Relaxed structures from a DFT study of these cases:
- a 2-atom Cu cluster on α-cristobalite SiO2(101) with 4.9 F per nm²
- a single Cu adatom on α-cristobalite SiO2(101) with 4.9 F per nm²
- a 3-atom Cu cluster on α-cristobalite SiO2(101) with 4.9 F per nm²
- a 4-atom Cu cluster on α-cristobalite SiO2(101) with 4.9 F per nm²
- a 5-atom Cu cluster on α-cristobalite SiO2(101) with 4.9 F per nm²
- a 6-atom Cu cluster on α-cristobalite SiO2(101) with 4.9 F per nm²

They can include metastable forms and reference structures, such as a clean host or a free molecule. Learned potentials proposed many of the starting structures, and made any amorphous part.

A slab (Cu6F8H8O56Si32), relaxed in PBEsol with the first 40 atoms held:
110
Lattice="12.8567 0 0 -2.0524 12.6918 0 0 0 26.7" pbc="T T F"
H 7.08 2.814 2
H 3.353 5.987 2
H -0.375 9.16 2
H 8.755 12.333 2
H 1.73 0.184 2.474
H 10.859 3.357 2.474
H 7.132 6.53 2.474
H 3.405 9.703 2.474
O 5.86 1.102 3.332
O 2.133 4.275 3.332
O 11.262 7.448 3.332
O 7.535 10.621 3.332
Si 6.589 2.542 3.355
Si 2.862 5.715 3.355
Si -0.866 8.888 3.355
Si 8.264 12.061 3.355
Si 2.254 0.294 3.843
O 9.267 0.518 3.774
Si 11.383 3.467 3.843
O 5.539 3.691 3.774
Si 7.656 6.64 3.843
O 1.812 6.864 3.774
Si 3.929 9.813 3.843
O 10.941 10.037 3.774
O 0 2.816 3.898
O 9.129 5.989 3.898
O 5.402 9.162 3.898
O 1.675 12.335 3.898
Si 5.232 0.017 4.345
O 2.383 1.84 4.29
Si 1.505 3.19 4.345
O 11.512 5.013 4.29
Si 10.634 6.363 4.345
O 7.785 8.186 4.29
Si 6.907 9.536 4.345
O 4.058 11.359 4.29
O 7.806 2.578 4.414
O 4.078 5.75 4.414
O 0.351 8.923 4.414
O 9.48 12.096 4.414
Si 9.106 1.717 4.856
O 10.414 2.674 4.883
Si 5.381 4.891 4.864
O 6.687 5.849 4.88
Si 1.65 8.064 4.857
O 2.959 9.02 4.883
Si 10.781 11.237 4.857
O -0.767 12.194 4.883
O 5.264 0.636 5.846
O 1.533 3.807 5.849
O 10.666 6.995 5.844
O 6.945 10.167 5.844
O 8.896 1.116 6.346
O 5.197 4.314 6.367
O 1.428 7.477 6.35
O 10.575 10.648 6.353
Si 4.705 0.368 7.344
Si 0.982 3.534 7.348
O 9.375 5.258 7.317
Si 10.115 6.699 7.339
O 5.631 8.434 7.296
Si 6.374 9.873 7.332
O 0.23 2.097 7.354
O 1.895 11.625 7.352
O 3.66 1.536 7.744
Si 9.51 1.265 7.842
O -0.068 4.699 7.753
Si 2.049 7.625 7.844
O 9.055 7.849 7.771
O 5.328 11.032 7.758
O 10.978 0.583 7.914
Si 5.789 4.468 7.879
O 3.517 6.945 7.894
O -0.207 10.114 7.934
Si -1.673 10.796 7.853
O 7.263 3.803 7.972
O 9.673 2.818 8.267
O 5.928 6.025 8.313
Si 5.015 7.353 8.336
O 2.212 9.178 8.279
O -1.517 12.346 8.297
O 5.918 0.408 8.416
Si 12.48 0.986 8.357
O 2.19 3.586 8.424
Si 8.787 4.164 8.356
O 11.32 6.753 8.42
O 7.578 9.905 8.422
Si 1.302 10.508 8.358
Si 3.499 2.728 8.835
Si -0.226 5.899 8.831
Si 8.895 9.065 8.824
Si 5.17 12.241 8.829
O 8.531 0.493 8.869
O 4.802 3.674 8.878
O 1.07 6.859 8.876
O 10.192 10.02 8.871
F 12.493 1.548 9.833
F 8.916 4.748 9.818
F 5.019 8.02 9.77
F 1.337 11.067 9.835
F 3.28 2.101 10.264
F -0.427 5.316 10.28
F 8.703 8.5 10.299
F 4.967 11.657 10.278
Cu 7.434 6.93 11.802
Cu 3.118 5.38 12.118
Cu 5.27 6.202 12.095
Cu 4.857 3.883 12.208
Cu 7.069 4.706 12.271
Cu 6.633 2.456 12.499

A slab (Cu6F8H8O56Si32), relaxed in rev-vdW-DF2 with the first 40 atoms held:
110
Lattice="12.8567 0 0 -2.0524 12.6918 0 0 0 26.7" pbc="T T F"
H 7.08 2.814 2
H 3.353 5.987 2
H -0.375 9.16 2
H 8.755 12.333 2
H 1.73 0.184 2.474
H 10.859 3.357 2.474
H 7.132 6.53 2.474
H 3.405 9.703 2.474
O 5.86 1.102 3.332
O 2.133 4.275 3.332
O 11.262 7.448 3.332
O 7.535 10.621 3.332
Si 6.589 2.542 3.355
Si 2.862 5.715 3.355
Si -0.866 8.888 3.355
Si 8.264 12.061 3.355
Si 2.254 0.294 3.843
O 9.267 0.518 3.774
Si 11.383 3.467 3.843
O 5.539 3.691 3.774
Si 7.656 6.64 3.843
O 1.812 6.864 3.774
Si 3.929 9.813 3.843
O 10.941 10.037 3.774
O 0 2.816 3.898
O 9.129 5.989 3.898
O 5.402 9.162 3.898
O 1.675 12.335 3.898
Si 5.232 0.017 4.345
O 2.383 1.84 4.29
Si 1.505 3.19 4.345
O 11.512 5.013 4.29
Si 10.634 6.363 4.345
O 7.785 8.186 4.29
Si 6.907 9.536 4.345
O 4.058 11.359 4.29
O 7.806 2.578 4.414
O 4.078 5.75 4.414
O 0.351 8.923 4.414
O 9.48 12.096 4.414
Si 9.104 1.714 4.863
O 10.415 2.673 4.893
Si 5.379 4.888 4.87
O 6.689 5.849 4.891
Si 1.649 8.061 4.864
O 2.961 9.019 4.893
Si 10.78 11.234 4.863
O -0.766 12.193 4.892
O 5.269 0.647 5.845
O 1.53 3.823 5.846
O 10.664 7.003 5.845
O 6.94 10.177 5.845
O 8.884 1.102 6.35
O 5.184 4.296 6.369
O 1.42 7.459 6.353
O 10.567 10.63 6.355
Si 4.687 0.368 7.334
O 0.215 2.089 7.323
Si 0.959 3.536 7.338
O 9.359 5.252 7.297
Si 10.094 6.702 7.335
O 5.624 8.424 7.28
Si 6.355 9.877 7.329
O 1.893 11.611 7.323
O 3.623 1.53 7.716
O -0.105 4.694 7.748
Si 9.505 1.245 7.849
O 9.024 7.85 7.76
O 5.292 11.029 7.751
O 10.976 0.558 7.914
Si 5.78 4.441 7.884
O 3.513 6.914 7.896
Si 2.045 7.603 7.851
O -0.206 10.09 7.93
Si -1.674 10.778 7.855
O 7.258 3.77 7.973
Si 12.483 0.974 8.341
O 9.682 2.805 8.264
Si 8.786 4.149 8.342
O 5.932 6.004 8.308
Si 5.017 7.337 8.323
O 2.222 9.162 8.274
Si 1.309 10.496 8.344
O -1.505 12.336 8.282
O 5.89 0.412 8.425
O 2.16 3.585 8.427
O 11.293 6.754 8.43
O 7.555 9.913 8.429
Si 3.467 2.712 8.825
Si -0.253 5.891 8.837
Si 8.874 9.065 8.826
Si 5.143 12.235 8.834
O 8.514 0.479 8.876
O 4.78 3.65 8.878
O 1.056 6.84 8.882
O 10.182 10.011 8.874
F 12.51 1.561 9.813
F 8.919 4.752 9.803
F 5.024 8.012 9.759
F 1.35 11.078 9.818
F 3.234 2.049 10.242
F -0.456 5.291 10.286
F 8.679 8.481 10.294
F 4.933 11.639 10.284
Cu 7.349 6.813 11.905
Cu 2.957 5.257 12.078
Cu 5.146 6.076 12.117
Cu 4.714 3.724 12.233
Cu 6.97 4.534 12.228
Cu 6.517 2.243 12.327

A slab (Cu6F8H8O56Si32), relaxed in PBEsol with the first 40 atoms held:
110
Lattice="12.8567 0 0 -2.0524 12.6918 0 0 0 26.7" pbc="T T F"
H 7.08 2.814 2
H 3.353 5.987 2
H -0.375 9.16 2
H 8.755 12.333 2
H 1.73 0.184 2.474
H 10.859 3.357 2.474
H 7.132 6.53 2.474
H 3.405 9.703 2.474
O 5.86 1.102 3.332
O 2.133 4.275 3.332
O 11.262 7.448 3.332
O 7.535 10.621 3.332
Si 6.589 2.542 3.355
Si 2.862 5.715 3.355
Si -0.866 8.888 3.355
Si 8.264 12.061 3.355
Si 2.254 0.294 3.843
O 9.267 0.518 3.774
Si 11.383 3.467 3.843
O 5.539 3.691 3.774
Si 7.656 6.64 3.843
O 1.812 6.864 3.774
Si 3.929 9.813 3.843
O 10.941 10.037 3.774
O 0 2.816 3.898
O 9.129 5.989 3.898
O 5.402 9.162 3.898
O 1.675 12.335 3.898
Si 5.232 0.017 4.345
O 2.383 1.84 4.29
Si 1.505 3.19 4.345
O 11.512 5.013 4.29
Si 10.634 6.363 4.345
O 7.785 8.186 4.29
Si 6.907 9.536 4.345
O 4.058 11.359 4.29
O 7.806 2.578 4.414
O 4.078 5.75 4.414
O 0.351 8.923 4.414
O 9.48 12.096 4.414
Si 9.106 1.718 4.857
O 10.414 2.675 4.883
Si 5.378 4.888 4.865
O 6.687 5.843 4.883
Si 1.652 8.064 4.86
O 2.958 9.022 4.881
Si 10.78 11.237 4.858
O -0.768 12.195 4.882
O 5.285 0.632 5.844
O 1.528 3.817 5.845
O 10.661 6.985 5.846
O 6.95 10.19 5.832
O 8.895 1.137 6.355
O 5.181 4.304 6.373
O 1.443 7.485 6.359
O 10.574 10.655 6.355
Si 4.707 0.413 7.338
Si 0.962 3.581 7.343
Si 10.101 6.749 7.347
O 5.596 8.493 7.269
Si 6.362 9.919 7.318
O 0.197 2.154 7.379
O 9.34 5.317 7.382
O 1.838 11.708 7.383
O 3.715 1.655 7.659
O -0.064 4.769 7.735
O 9.06 7.927 7.729
O 5.323 11.098 7.719
O 10.964 0.622 7.941
Si 9.496 1.297 7.857
Si 5.788 4.52 7.867
O 3.518 7.002 7.944
Si 2.051 7.676 7.857
Si -1.691 10.83 7.859
O 7.239 3.818 7.993
O -0.227 10.146 7.958
O 5.944 6.085 8.225
O 9.657 2.856 8.275
Si 5.028 7.417 8.344
O 2.204 9.241 8.252
O -1.521 12.39 8.267
O 5.9 0.445 8.43
Si 12.469 1.02 8.372
O 2.177 3.631 8.417
Si 8.763 4.192 8.385
O 11.31 6.808 8.423
O 7.555 9.951 8.414
Si 1.279 10.558 8.374
Si 3.473 2.761 8.811
Si -0.234 5.956 8.828
Si 8.874 9.112 8.822
Si 5.158 12.272 8.826
O 8.507 0.541 8.884
O 4.779 3.756 8.927
O 1.06 6.921 8.891
O 10.161 10.085 8.882
F 5.136 8.099 9.76
F 12.505 1.563 9.853
F 8.858 4.739 9.871
F 1.326 11.089 9.859
F 3.263 2.024 10.183
F -0.441 5.346 10.265
F 8.679 8.498 10.259
F 4.952 11.656 10.258
Cu 4.873 4.574 10.831
Cu 2.953 5.893 11.378
Cu 6.942 5.472 11.616
Cu 4.915 5.974 12.621
Cu 3.517 3.99 12.727
Cu 5.824 3.742 12.864

A slab (Cu6F8H8O56Si32), relaxed in rev-vdW-DF2 with the first 40 atoms held:
110
Lattice="12.8567 0 0 -2.0524 12.6918 0 0 0 26.7" pbc="T T F"
H 7.08 2.814 2
H 3.353 5.987 2
H -0.375 9.16 2
H 8.755 12.333 2
H 1.73 0.184 2.474
H 10.859 3.357 2.474
H 7.132 6.53 2.474
H 3.405 9.703 2.474
O 5.86 1.102 3.332
O 2.133 4.275 3.332
O 11.262 7.448 3.332
O 7.535 10.621 3.332
Si 6.589 2.542 3.355
Si 2.862 5.715 3.355
Si -0.866 8.888 3.355
Si 8.264 12.061 3.355
Si 2.254 0.294 3.843
O 9.267 0.518 3.774
Si 11.383 3.467 3.843
O 5.539 3.691 3.774
Si 7.656 6.64 3.843
O 1.812 6.864 3.774
Si 3.929 9.813 3.843
O 10.941 10.037 3.774
O 0 2.816 3.898
O 9.129 5.989 3.898
O 5.402 9.162 3.898
O 1.675 12.335 3.898
Si 5.232 0.017 4.345
O 2.383 1.84 4.29
Si 1.505 3.19 4.345
O 11.512 5.013 4.29
Si 10.634 6.363 4.345
O 7.785 8.186 4.29
Si 6.907 9.536 4.345
O 4.058 11.359 4.29
O 7.806 2.578 4.414
O 4.078 5.75 4.414
O 0.351 8.923 4.414
O 9.48 12.096 4.414
Si 9.104 1.714 4.864
O 10.415 2.674 4.893
Si 5.376 4.886 4.87
O 6.689 5.843 4.893
Si 1.65 8.062 4.865
O 2.96 9.021 4.891
Si 10.779 11.234 4.864
O -0.767 12.194 4.891
O 5.289 0.642 5.843
O 1.527 3.831 5.843
O 10.661 7 5.844
O 6.945 10.198 5.833
O 8.883 1.113 6.355
O 5.172 4.288 6.376
O 1.432 7.466 6.359
O 10.564 10.637 6.357
Si 4.691 0.41 7.33
O 0.193 2.135 7.345
Si 0.941 3.578 7.335
O 9.322 5.3 7.332
Si 10.075 6.744 7.335
O 5.587 8.481 7.254
Si 6.342 9.92 7.315
O 1.836 11.689 7.356
O 3.681 1.644 7.648
O -0.104 4.754 7.729
O 9.02 7.914 7.722
O 5.29 11.091 7.717
O 10.963 0.59 7.936
Si 9.492 1.273 7.856
Si 5.781 4.496 7.874
O 3.51 6.965 7.943
Si 2.042 7.649 7.861
Si -1.694 10.805 7.863
O 7.234 3.79 8.004
O -0.226 10.117 7.955
O 5.945 6.064 8.238
O 2.213 9.219 8.248
O 9.667 2.839 8.255
Si 5.024 7.398 8.33
O -1.514 12.37 8.266
O 5.875 0.449 8.439
Si 12.472 1.004 8.355
O 2.15 3.63 8.422
Si 8.769 4.178 8.361
O 11.272 6.795 8.431
O 7.531 9.951 8.423
Si 1.285 10.54 8.36
Si 3.449 2.752 8.806
Si -0.266 5.941 8.831
Si 8.848 9.098 8.826
Si 5.133 12.266 8.833
O 8.494 0.526 8.887
O 4.758 3.746 8.934
O 1.035 6.902 8.889
O 10.15 10.059 8.883
F 12.513 1.576 9.832
F 8.894 4.751 9.838
F 5.122 8.079 9.753
F 1.337 11.095 9.842
F 3.235 2.011 10.182
F -0.47 5.318 10.269
F 8.651 8.472 10.262
F 4.925 11.638 10.265
Cu 4.864 4.578 10.909
Cu 2.909 5.889 11.519
Cu 6.956 5.492 11.732
Cu 3.502 3.909 12.821
Cu 4.904 5.947 12.762
Cu 5.842 3.663 12.928
